Relaxed structures: Ru2Si on InGaAs2(110)

The contact is strained to fit the semiconductor's face, in one or more orientations, and the learned potential PET-MAD chose the terminations. DFT then relaxed each cell, with the semiconductor's middle held.

A periodic cell with two interfaces (As36Ga18In19Ru54Si28), relaxed in r2SCAN:
155
Lattice="4.1541 5.9201 0 -8.3083 5.9201 0 -2.9663 2.9062 39.8338" pbc="T T T"
Ga -4.154 5.92 1.038
Ga 0 5.92 1.038
As -6.231 7.283 1.038
As -2.077 7.283 1.038
As 2.077 7.283 1.038
Ga -4.154 11.84 1.038
In -2.077 2.96 3.116
As -4.154 4.557 3.116
As 0 4.557 3.116
In -6.231 8.88 3.116
In -2.077 8.88 3.116
As -4.154 10.477 3.116
Ga -4.154 5.92 5.193
Ga 0 5.92 5.193
As -6.231 7.283 5.193
As -2.077 7.283 5.193
As 2.077 7.283 5.193
Ga -4.154 11.84 5.193
As -4.164 4.556 7.249
In -2.07 8.866 7.249
As -4.157 10.416 7.194
In -2.065 3.002 7.254
As 0.024 4.572 7.293
In -6.24 8.816 7.374
As 2.158 7.231 9.245
Ga -4.018 11.767 9.223
Ga -4.214 5.962 9.273
Ga 0.007 5.954 9.376
As -2.119 7.307 9.351
As -6.233 7.343 9.57
In -2.472 9.084 11.237
As -4.804 10.679 11.351
In -1.299 2.245 11.536
As -4.04 4.938 11.565
As -0.345 4.961 11.685
In -6.227 7.763 12.383
Ru -2.292 4.427 13.124
Ru -0.798 9.376 13.326
Ru -4.559 12.217 13.301
Ru -4.067 9.353 13.52
Ru 0.174 3.416 13.569
Ru -4.291 6.236 13.6
Ru -0.171 6.306 13.646
Si -2.264 7.512 13.707
Si 1.4 8.08 13.802
Si -6.191 10.592 13.773
Si -6.617 5.231 13.87
Si -3.869 4.458 15.38
Si -7.961 7.545 15.458
Si -0.114 4.944 15.616
Ru 1.89 6.241 15.574
Si -4.266 7.891 15.577
Ru -1.609 3.06 15.738
Ru -2.216 6.179 15.658
Ru -6.238 9.224 15.699
Ru -2.301 9.162 15.668
Ru -0.025 8.068 15.759
Ru -4.088 11.071 15.763
Ru -5.677 5.992 15.93
Si -6.101 10.765 17.616
Ru -4.874 4.017 17.734
Ru -0.079 6.284 17.724
Ru -9.016 6.979 17.689
Si -1.951 7.79 17.655
Ru -4.238 9.225 17.745
Ru 0.141 3.617 17.768
Si 1.391 8.236 17.775
Si -2.816 11.174 17.841
Ru -2.262 4.665 17.876
Ru -3.988 6.577 17.879
Ru -6.417 7.631 17.907
Ru -1.475 2.848 19.832
Si -3.624 4.606 19.834
Si -0.208 4.926 19.85
Ru -5.666 5.787 19.832
Ru 1.819 6.195 19.764
Ru -1.972 6.516 19.817
Si -7.812 7.488 19.821
Si -4.443 7.923 19.845
Ru 0.075 8.157 19.826
Ru -2.328 9.117 19.834
Ru -6.256 9.51 19.809
Ru -4.151 11.069 19.815
Ru -2.213 4.71 21.744
Ru -6.44 7.627 21.73
Ru -3.993 6.57 21.803
Si -2.799 11.137 21.795
Ru -4.841 3.986 21.931
Ru -9.101 6.95 21.915
Si 1.376 8.313 21.913
Ru -4.269 9.247 21.916
Ru -8.158 9.531 21.903
Ru 0.005 6.326 21.964
Si -1.925 7.756 22.003
Si -6.125 10.746 22
Ru -5.75 6.03 23.695
Ru -1.564 3.125 23.921
Ru -4.113 11.049 23.883
Ru -2.131 6.218 23.968
Si -4.231 7.882 23.981
Ru 0.036 8.105 24.032
Ru -2.27 9.148 23.992
Ru -6.262 9.169 24.025
Si -0.085 4.976 24.069
Si -8.005 7.51 24.055
Ru -6.398 12.129 24.117
Si -3.86 4.529 24.21
Si -2.478 11.103 25.732
Si 1.811 7.887 25.844
Ru -4.254 6.208 25.963
Si -2.253 7.464 25.951
Si -6.243 10.578 25.962
Ru -4.079 9.308 26.078
Ru -0.091 6.302 26.154
Ru -8.178 9.251 26.212
Ga -6.121 7.787 26.28
Ru -4.553 12.178 26.426
Ru -0.972 9.367 26.485
Ru -2.408 4.243 26.559
As -0.605 4.823 28.015
As -4.162 5.104 28.055
Ga -7.965 7.846 28.207
In 0.702 8.096 28.209
As -4.534 10.592 28.294
Ga -2.551 9.184 28.384
In -4.964 6.01 30.411
As -2.855 7.618 30.395
In -0.908 5.817 30.504
As -7.189 7.427 30.505
As 1.205 7.371 30.646
In -5.056 11.645 30.635
As -5.022 4.352 32.492
Ga -3.002 2.937 32.61
Ga -7.155 8.804 32.569
Ga -2.883 8.808 32.552
As -9.22 10.162 32.57
As -5.032 10.066 32.654
In -5.043 5.866 34.641
In -0.889 5.866 34.641
As -7.12 7.464 34.641
As -2.966 7.464 34.641
In -5.043 11.786 34.641
As -7.12 13.384 34.641
Ga -2.966 2.906 36.718
Ga -7.12 8.826 36.718
Ga -2.966 8.826 36.718
As -9.198 10.189 36.718
As -5.043 10.189 36.718
As -0.889 10.189 36.718
In -5.043 5.866 38.795
In -0.889 5.866 38.795
As -7.12 7.464 38.795
As -2.966 7.464 38.795
In -5.043 11.786 38.795
As -7.12 13.384 38.795
